Relaxed structures: Na2ZnSiSe4

In Na2ZnSiSe4 at 2 GPa, every Se atom was replaced by S or Te. Each began in the structure of Na2ZnSiSe4, and the atoms and the lattice relaxed at 2 GPa within its symmetry.

Na2ZnSiSe4 (I-4), at 2 GPa, relaxed in PBEsol (GPAW):
{"group": "I-4", "cell": {"a": 6.7, "c": 8.309}, "sites": [["Na", "2a", 0, 0, 0], ["Na", "2d", 0, 0.5, 0.75], ["Se", "8g", 0.1867, 0.2706, 0.3836], ["Si", "2c", 0, 0.5, 0.25], ["Zn", "2b", 0, 0, 0.5]]}

Na2ZnSiS4 (I-4), at 2 GPa, relaxed in PBEsol (GPAW):
{"group": "I-4", "cell": {"a": 6.327, "c": 8.159}, "sites": [["Na", "2a", 0, 0, 0], ["Na", "2d", 0, 0.5, 0.75], ["S", "8g", 0.1823, 0.2715, 0.379], ["Si", "2c", 0, 0.5, 0.25], ["Zn", "2b", 0, 0, 0.5]]}

Na2ZnSiS4 (I-4), at 2 GPa, relaxed in r2SCAN (GPAW):
{"group": "I-4", "cell": {"a": 6.314, "c": 8.345}, "sites": [["Na", "2a", 0, 0, 0], ["Na", "2d", 0, 0.5, 0.75], ["S", "8g", 0.1812, 0.272, 0.3777], ["Si", "2c", 0, 0.5, 0.25], ["Zn", "2b", 0, 0, 0.5]]}

Na2ZnSiS4 (I-4), at 2 GPa, relaxed in HSE06 (VASP):
{"group": "I-4", "cell": {"a": 6.267, "c": 8.607}, "sites": [["Na", "2a", 0, 0, 0], ["Na", "2d", 0, 0.5, 0.75], ["S", "8g", 0.1816, 0.2734, 0.3753], ["Si", "2c", 0, 0.5, 0.25], ["Zn", "2b", 0, 0, 0.5]]}

Na2ZnSiTe4 (I-4), at 2 GPa, relaxed in PBEsol (GPAW):
{"group": "I-4", "cell": {"a": 7.263, "c": 8.714}, "sites": [["Na", "2a", 0, 0, 0], ["Na", "2d", 0, 0.5, 0.75], ["Si", "2c", 0, 0.5, 0.25], ["Te", "8g", 0.1907, 0.2666, 0.3875], ["Zn", "2b", 0, 0, 0.5]]}

Na2ZnSiTe4 (I-4), at 2 GPa, relaxed in r2SCAN (GPAW):
{"group": "I-4", "cell": {"a": 7.206, "c": 9.214}, "sites": [["Na", "2a", 0, 0, 0], ["Na", "2d", 0, 0.5, 0.75], ["Si", "2c", 0, 0.5, 0.25], ["Te", "8g", 0.1906, 0.2659, 0.383], ["Zn", "2b", 0, 0, 0.5]]}

Na2ZnSiTe4 (I-4), at 2 GPa, relaxed in HSE06 (VASP) (doubtful: it relaxed to a cell whose proportions differ from the given one's by over 8%):
{"group": "I-4", "cell": {"a": 7.192, "c": 9.327}, "sites": [["Na", "2a", 0, 0, 0], ["Na", "2d", 0, 0.5, 0.75], ["Si", "2c", 0, 0.5, 0.25], ["Te", "8g", 0.1911, 0.268, 0.3823], ["Zn", "2b", 0, 0, 0.5]]}
